Relaxed structures: F-43m BeTe(110) on Cmc21 Ca3Ti2O7(100)

4 cells of BeTe(110) on 3 of Ca3Ti2O7(100), with [1-10] along [011]; the film is strained by +1.8% and −4.0% in the plane and +0.1% along its normal. The learned potential PET-MAD placed the film on the substrate, for up to three pairs of terminations. DFT then relaxed up to 6 Å on each side of the interface, with the rest of the substrate held and the rest of the film rigid, and the same atoms of each slab alone.

The interface (40 Be, 36 Ca, 84 O, 40 Te and 24 Ti atoms), relaxed in r2SCAN+rVV10:
224
Lattice="5.3996 5.4357 0 -10.7991 5.4357 0 0 0 51.84" pbc="T T F"
O -3.701 2.784 6.774
O 1.698 2.784 6.774
O -7.094 5.501 6.774
O -1.694 5.501 6.774
O 3.705 5.501 6.774
O -3.701 8.219 6.774
Ca -1.449 3.181 6.986
Ca -9.342 5.895 6.985
Ca -3.943 5.895 6.985
Ca 1.457 5.895 6.985
Ca -6.848 8.617 6.986
Ca -1.449 8.617 6.986
O -0.248 1.801 8.396
O -5.148 4.52 8.397
O 0.252 4.52 8.397
O -5.648 7.237 8.396
O -0.248 7.237 8.396
O -5.148 9.956 8.397
Ti -4.05 2.978 8.628
Ti 1.35 2.978 8.628
Ti -6.745 5.697 8.629
Ti -1.346 5.697 8.629
Ti 4.054 5.697 8.629
Ti -4.05 8.413 8.628
O -7.853 4.013 8.931
O -2.453 4.013 8.931
O 2.946 4.013 8.931
O -8.344 6.73 8.93
O -2.944 6.73 8.93
O 2.455 6.73 8.93
Ca -1.36 2.73 10.593
O -4.431 3.008 10.578
O 0.969 3.008 10.578
Ca -9.436 5.445 10.592
Ca -4.036 5.445 10.592
Ca 1.363 5.445 10.592
O -6.367 5.726 10.577
O -0.968 5.726 10.577
O 4.432 5.726 10.577
Ca -6.759 8.165 10.593
Ca -1.359 8.165 10.593
O -4.431 8.444 10.578
O -7.89 4.061 12.201
O -2.491 4.061 12.201
O 2.909 4.061 12.201
O -8.308 6.779 12.201
O -2.909 6.779 12.201
O 2.491 6.779 12.201
Ti -4.052 2.946 12.496
Ti 1.348 2.946 12.496
Ti -6.748 5.663 12.496
Ti -1.348 5.663 12.496
Ti 4.052 5.664 12.496
Ti -4.052 8.381 12.496
O -0.211 1.768 12.734
O -5.189 4.486 12.734
O 0.211 4.486 12.734
O -5.61 7.203 12.734
O -0.211 7.203 12.734
O -5.189 9.921 12.734
Ca -1.393 3.125 14.208
Ca -9.406 5.843 14.208
Ca -4.006 5.843 14.208
Ca 1.393 5.843 14.208
Ca -6.793 8.561 14.208
Ca -1.393 8.561 14.208
O -3.713 2.821 14.402
O 1.687 2.821 14.402
O -7.086 5.539 14.402
O -1.687 5.539 14.402
O 3.713 5.539 14.402
O -3.713 8.257 14.402
O -1.013 2.821 16.435
O -9.786 5.539 16.435
O -4.387 5.539 16.435
O 1.013 5.539 16.435
O -6.413 8.257 16.435
O -1.013 8.257 16.435
Ca -4.093 3.125 16.63
Ca 1.306 3.125 16.63
Ca -6.706 5.843 16.63
Ca -1.306 5.843 16.63
Ca 4.093 5.843 16.63
Ca -4.093 8.561 16.63
O -2.911 1.768 18.104
O -7.888 4.486 18.104
O -2.489 4.486 18.104
O 2.911 4.486 18.104
O -8.31 7.203 18.104
O -2.911 7.203 18.104
Ti -1.352 2.946 18.341
Ti -9.447 5.663 18.341
Ti -4.048 5.663 18.341
Ti 1.352 5.663 18.341
Ti -6.751 8.381 18.341
Ti -1.352 8.381 18.341
O -0.209 1.343 18.636
O -5.191 4.061 18.636
O 0.209 4.061 18.636
O -5.609 6.779 18.636
O -0.209 6.779 18.636
O -5.191 9.497 18.636
O -9.088 5.731 20.239
O -7.159 8.458 20.232
Ca 1.338 2.69 20.28
Ca -4.12 2.756 20.271
O -1.752 3.035 20.32
Ca -6.755 5.439 20.254
Ca 4.113 5.395 20.262
Ca -1.359 5.5 20.288
O -3.652 5.705 20.26
O 1.739 5.761 20.299
Ca -4.048 8.149 20.253
O -1.706 8.411 20.256
O -0.279 1.324 21.922
O -5.16 4.038 21.901
O -5.647 6.758 21.871
O -5.161 9.466 21.857
O 0.253 4.014 21.997
O -0.216 6.721 21.962
Ti 1.366 5.655 22.147
Ti -1.401 2.928 22.161
Ti -9.463 5.674 22.219
Ti -4.078 5.705 22.227
Ti -6.741 8.397 22.183
Ti -1.359 8.439 22.24
O -7.842 4.551 22.415
O 2.947 4.551 22.4
O -8.365 7.25 22.388
O -2.949 7.251 22.43
O -2.95 1.815 22.544
O -2.437 4.497 22.538
Ca 1.352 3.059 23.936
Ca -6.698 5.926 23.935
Ca -1.374 5.974 23.934
Ca -4.165 8.607 23.934
Ca -4.184 3.264 23.967
O -9.817 5.528 24.01
O -4.425 5.582 24.038
Ca 4.12 5.771 23.968
O -6.471 8.301 24.001
O -1.02 8.254 24.048
O -0.916 2.682 24.248
O 1.111 5.446 24.192
Be -1.349 2.999 25.628
Be 1.084 5.79 25.629
Te -3.161 2.018 26.769
Te -0.616 4.824 26.872
Te -7.167 5.923 27.002
Te -4.427 8.622 27.02
Be -4.947 6.414 27.532
Be -2.228 9.14 27.553
Te 0.272 1.191 28.875
Te 2.971 3.905 28.87
Be -4.001 2.802 29.024
Te -3.716 5.184 29.094
Be -1.355 5.545 29.084
Be -8.198 7.006 29.1
Te -0.976 7.911 29.09
Be -5.495 9.723 29.101
Be -0.616 2.093 30.933
Be 2.083 4.81 30.929
Te -3.019 1.789 30.985
Te -0.324 4.508 31
Te -7.111 5.907 31.005
Te -4.402 8.619 31.001
Be -4.744 6.241 31.072
Be -2.028 8.964 31.067
Te 0.334 1.132 32.996
Be -4.03 2.814 32.998
Te 3.034 3.85 32.996
Te -3.716 5.209 32.996
Be -1.33 5.532 32.998
Be -8.079 6.891 32.998
Te -1.016 7.927 32.996
Be -5.38 9.608 32.998
Te -3.041 1.812 34.994
Be -0.655 2.134 34.995
Te -0.341 4.53 34.994
Be 2.045 4.852 34.995
Te -7.09 5.889 34.994
Be -4.705 6.211 34.995
Te -4.39 8.607 34.994
Be -2.005 8.929 34.995
Te 0.334 1.132 36.991
Be -4.03 2.814 36.993
Te 3.034 3.85 36.991
Te -3.716 5.209 36.991
Be -1.33 5.532 36.993
Be -8.079 6.891 36.993
Te -1.016 7.927 36.991
Be -5.38 9.608 36.993
Te -3.041 1.812 38.989
Be -0.655 2.134 38.99
Te -0.341 4.53 38.989
Be 2.045 4.852 38.99
Te -7.09 5.889 38.989
Be -4.705 6.211 38.99
Te -4.39 8.607 38.989
Be -2.005 8.929 38.99
Te 0.326 1.141 40.984
Be -4.037 2.823 40.961
Te 3.026 3.859 40.984
Te -3.723 5.217 40.984
Be -1.337 5.54 40.961
Be -8.087 6.899 40.961
Te -1.024 7.935 40.984
Be -5.387 9.617 40.961
Te -3.037 1.808 42.947
Te -0.337 4.526 42.947
Te -7.087 5.885 42.947
Te -4.387 8.603 42.947
Be -0.647 2.127 43.033
Be 2.053 4.845 43.033
Be -4.696 6.204 43.033
Be -1.997 8.922 43.033
Be -4.326 3.11 44.454
Be -1.626 5.828 44.454
Be -8.376 7.186 44.454
Be -5.676 9.904 44.454
Te 0.251 1.211 45.115
Te 2.951 3.929 45.115
Te -3.798 5.288 45.115
Te -1.099 8.006 45.115

The strained slab of F-43m BeTe(110) alone (40 Be and 40 Te atoms), relaxed in r2SCAN+rVV10:
80
Lattice="5.3996 5.4357 0 -10.7991 5.4357 0 0 0 32" pbc="T T F"
Te -3.157 1.932 6.864
Te -0.457 4.649 6.864
Te -7.207 6.009 6.865
Te -4.507 8.726 6.865
Be -0.976 2.462 7.516
Be 1.724 5.181 7.517
Be -5.026 6.539 7.518
Be -2.326 9.257 7.517
Te 0.305 1.17 9.031
Be -4.058 2.849 8.954
Te 3.003 3.887 9.032
Te -3.745 5.246 9.032
Be -1.357 5.567 8.954
Be -8.107 6.927 8.955
Te -1.046 7.963 9.031
Be -5.408 9.645 8.955
Te -3.085 1.865 10.997
Be -0.694 2.183 11.028
Te -0.386 4.582 10.997
Be 2.005 4.902 11.028
Te -7.135 5.941 10.997
Be -4.744 6.261 11.028
Te -4.435 8.659 10.997
Be -2.044 8.978 11.028
Te 0.299 1.177 13.003
Be -4.064 2.858 13.005
Te 2.999 3.895 13.003
Te -3.75 5.254 13.003
Be -1.364 5.576 13.005
Be -8.114 6.935 13.005
Te -1.05 7.971 13.003
Be -5.414 9.653 13.005
Te -3.075 1.856 15.001
Be -0.69 2.179 15.002
Te -0.376 4.574 15.001
Be 2.01 4.897 15.002
Te -7.125 5.933 15.001
Be -4.739 6.255 15.002
Te -4.425 8.651 15.001
Be -2.039 8.973 15.002
Te 0.299 1.177 16.998
Be -4.064 2.858 17
Te 2.999 3.895 16.998
Te -3.75 5.254 16.998
Be -1.364 5.576 17
Be -8.114 6.935 17
Te -1.05 7.971 16.998
Be -5.414 9.653 17
Te -3.075 1.856 18.996
Be -0.69 2.179 18.997
Te -0.376 4.574 18.996
Be 2.01 4.897 18.997
Te -7.125 5.933 18.996
Be -4.739 6.255 18.997
Te -4.425 8.651 18.996
Be -2.039 8.973 18.997
Te 0.292 1.185 20.991
Be -4.072 2.867 20.968
Te 2.991 3.903 20.991
Te -3.758 5.262 20.991
Be -1.372 5.585 20.968
Be -8.121 6.944 20.968
Te -1.058 7.98 20.991
Be -5.422 9.662 20.968
Te -3.071 1.853 22.954
Be -0.681 2.171 23.04
Te -0.372 4.571 22.954
Be 2.018 4.889 23.04
Te -7.121 5.929 22.954
Be -4.731 6.248 23.04
Te -4.421 8.647 22.954
Be -2.031 8.966 23.04
Be -4.361 3.154 24.461
Be -1.661 5.872 24.461
Be -8.41 7.231 24.461
Be -5.711 9.949 24.461
Te 0.217 1.256 25.122
Te 2.916 3.973 25.122
Te -3.833 5.332 25.122
Te -1.133 8.05 25.122
